Relaxed surfaces of NaMnCuSe2 (P3m1)

Miller indices refer to the conventional cell with roughly a = 4.1 Å, c = 7.0 Å. A slab's termination, or an adsorbate's site, needn't be the most stable one. Unless it was free, the lattice is the bulk crystal's, which may come from another functional.

A (01-11) slab (16 Cu, 16 Mn, 16 Na and 32 Se atoms), relaxed in r2SCAN with the first 40 atoms held:
80
Lattice="8.1797 0 0 0 15.9821 0 0 0 26.1485" pbc="T T F"
Cu 2.052 1.299 10.586
Cu 6.142 1.299 10.586
Cu 4.083 9.29 10.586
Cu 8.172 9.29 10.586
Se 0.002 2.52 11.299
Se 4.092 2.52 11.299
Se 2.043 10.511 11.299
Se 6.133 10.511 11.299
Na 2.045 4.614 11.581
Na 6.135 4.614 11.581
Na 0 12.605 11.581
Na 4.09 12.605 11.581
Se 4.081 6.925 11.757
Se 8.171 6.925 11.757
Se 2.054 14.916 11.757
Se 6.144 14.916 11.757
Mn 4.087 0.298 12.387
Mn 8.177 0.298 12.387
Mn 2.048 8.289 12.387
Mn 6.138 8.289 12.387
Cu 4.083 2.87 13.762
Cu 8.172 2.87 13.762
Cu 2.052 10.861 13.762
Cu 6.142 10.861 13.762
Se 2.043 4.09 14.475
Se 6.133 4.09 14.475
Se 0.002 12.082 14.475
Se 4.092 12.082 14.475
Na 0 6.184 14.757
Na 4.09 6.184 14.757
Na 2.045 14.176 14.757
Na 6.135 14.176 14.757
Se 4.081 0.504 14.932
Se 8.171 0.504 14.932
Se 2.054 8.496 14.932
Se 6.144 8.496 14.932
Mn 2.048 1.868 15.563
Mn 6.138 1.868 15.563
Mn 4.087 9.859 15.563
Mn 8.177 9.859 15.563
Se 2.043 0.968 8.14
Se 6.133 0.968 8.14
Cu 2.047 7.765 8.124
Cu 6.137 7.765 8.124
Se 0.002 8.959 8.14
Se 4.092 8.959 8.14
Cu 4.087 15.756 8.124
Cu 8.177 15.756 8.124
Na 0 3.13 8.319
Na 4.089 3.13 8.319
Na 2.045 11.121 8.319
Na 6.135 11.121 8.319
Se 2.045 5.333 8.544
Se 6.135 5.333 8.544
Se -0.001 13.324 8.544
Se 4.089 13.324 8.544
Mn 0.004 6.588 9.212
Mn 4.094 6.588 9.212
Mn 2.041 14.579 9.212
Mn 6.131 14.579 9.212
Cu 2.029 4.875 16.743
Cu 6.119 4.875 16.743
Cu 0.016 12.866 16.743
Cu 4.106 12.866 16.743
Mn 4.046 3.313 17.718
Mn 8.136 3.313 17.718
Se 4.08 5.744 17.743
Se 8.17 5.744 17.743
Mn 2.089 11.305 17.718
Mn 6.178 11.305 17.718
Se 2.055 13.735 17.743
Se 6.145 13.735 17.743
Na 2.049 7.792 17.92
Na 6.139 7.792 17.92
Na 4.086 15.783 17.92
Na 8.175 15.783 17.92
Se 2.02 1.963 18.154
Se 6.11 1.963 18.154
Se 0.025 9.954 18.154
Se 4.115 9.954 18.154

A (11-20) slab (8 Cu, 8 Mn, 8 Na and 16 Se atoms), relaxed in r2SCAN:
40
Lattice="7.1628 0 0 -0.0004 7.0863 0 0 0 29.1391" pbc="T T F"
Se 1.889 1.202 7.261
Na 0.139 3.683 7.395
Se 5.143 5.894 7.393
Mn 4.26 1.07 7.867
Cu 2.712 6.141 7.924
Na 0.072 7.03 9.307
Cu 2.277 2.246 9.381
Se 5.54 2.424 9.466
Se 1.848 4.649 9.528
Mn 4.377 4.681 9.451
Mn 4.363 1.227 11.407
Se 1.885 1.146 11.498
Cu 2.7 5.891 11.543
Se 5.277 5.915 11.521
Na 0.123 3.545 11.596
Se 5.282 2.342 13.508
Cu 2.676 2.355 13.514
Na 0.112 7.068 13.534
Se 1.886 4.716 13.575
Mn 4.363 4.728 13.556
Se 1.887 1.173 15.564
Mn 4.364 1.185 15.584
Na 0.112 3.525 15.605
Cu 2.676 5.898 15.625
Se 5.281 5.885 15.631
Na 0.124 0.002 17.543
Cu 2.701 2.348 17.596
Se 5.277 2.372 17.618
Se 1.885 4.69 17.641
Mn 4.363 4.771 17.732
Se 1.848 1.106 19.611
Mn 4.377 1.138 19.688
Se 5.54 5.967 19.673
Na 0.072 3.487 19.832
Cu 2.277 5.789 19.758
Cu 2.712 2.598 21.215
Mn 4.26 4.614 21.272
Na 0.139 0.14 21.744
Se 5.143 2.351 21.746
Se 1.889 4.745 21.878

A (01-12) slab (12 Cu, 12 Mn, 12 Na and 24 Se atoms), relaxed in r2SCAN with the first 28 atoms held:
60
Lattice="8.1797 0 0 0 10.0755 0 0 0 29.5394" pbc="T T F"
Se 2.054 7.155 11.886
Se 6.144 7.155 11.886
Mn 4.087 8.648 12.054
Mn 8.177 8.648 12.054
Na 0 4.906 12.448
Na 4.09 4.906 12.448
Cu 4.083 1.447 12.548
Cu 8.172 1.447 12.548
Se 2.043 2.83 12.84
Se 6.133 2.83 12.84
Se 4.081 9.646 14.405
Se 8.171 9.646 14.405
Mn 2.048 1.064 14.573
Mn 6.138 1.064 14.573
Na 2.045 7.398 14.967
Na 6.135 7.398 14.967
Cu 2.052 3.939 15.067
Cu 6.142 3.939 15.067
Se 0.002 5.322 15.359
Se 4.092 5.322 15.359
Se 2.054 2.063 16.924
Se 6.144 2.063 16.924
Mn 4.087 3.556 17.092
Mn 8.177 3.556 17.092
Na 0 9.89 17.486
Na 4.09 9.89 17.486
Cu 4.083 6.431 17.586
Cu 8.172 6.431 17.586
Na 0.001 9.632 7.6
Na 4.091 9.632 7.6
Se 2.046 7.75 7.708
Se 6.135 7.75 7.708
Cu 0 6.602 8.115
Cu 4.09 6.602 8.115
Se 0.003 4.524 9.302
Se 4.093 4.524 9.302
Mn 2.044 5.952 9.645
Mn 6.134 5.952 9.645
Cu 2.051 8.903 9.997
Cu 6.141 8.903 9.997
Na 2.047 2.444 10.053
Na 6.137 2.444 10.053
Se 0.002 0.315 10.262
Se 4.092 0.315 10.262
Se 2.041 7.799 17.838
Se 6.131 7.799 17.838
Se 0.003 4.586 19.398
Se 4.093 4.586 19.398
Mn 2.067 6.09 19.701
Mn 6.156 6.09 19.701
Cu 2.028 9.17 19.881
Cu 6.118 9.17 19.881
Na 2.038 2.418 20.082
Na 6.128 2.418 20.082
Se 4.075 0.352 20.361
Se 8.165 0.352 20.361
Mn 4.057 8.215 21.429
Mn 8.147 8.215 21.429
Se 2.025 7.005 22.032
Se 6.115 7.005 22.032

A (0001) slab (8 Cu, 8 Mn, 8 Na and 16 Se atoms, net moment 0.1 μB), relaxed in r2SCAN with the first 16 atoms held:
40
Lattice="7.0863 0 0 0 8.1797 0 0 0 29.1456" pbc="T T F"
Se 4.727 0.009 12.579
Se 1.184 2.036 12.579
Se 4.727 4.099 12.579
Se 1.184 6.126 12.579
Na 0.002 0 14.573
Na 3.545 2.045 14.573
Na 0.002 4.09 14.573
Na 3.545 6.135 14.573
Se 5.907 2.047 16.325
Se 2.364 4.088 16.325
Se 5.907 6.137 16.325
Se 2.364 8.177 16.325
Cu 4.727 0.007 17.102
Cu 1.184 2.038 17.102
Cu 4.727 4.097 17.102
Cu 1.184 6.127 17.102
Na 0.018 4.014 7.827
Na 3.562 6.211 7.827
Se 2.321 0.059 9.144
Se 5.864 1.986 9.144
Se 2.423 4.043 9.156
Se 5.966 6.182 9.156
Cu 4.648 0.026 9.925
Cu 1.104 2.019 9.924
Cu 4.817 4.08 9.9
Cu 1.274 6.144 9.901
Mn 2.354 0 11.61
Mn 5.897 2.045 11.61
Mn 2.349 4.095 11.63
Mn 5.893 6.13 11.631
Mn 5.894 2.087 18.788
Mn 2.362 4.102 18.796
Mn 5.904 6.118 18.8
Mn 2.351 8.137 18.792
Se 4.729 4.124 19.743
Se 1.187 6.098 19.74
Se 4.728 0.025 19.771
Se 1.183 2.019 19.773
Na 3.552 2.141 21.274
Na 0.011 8.078 21.274
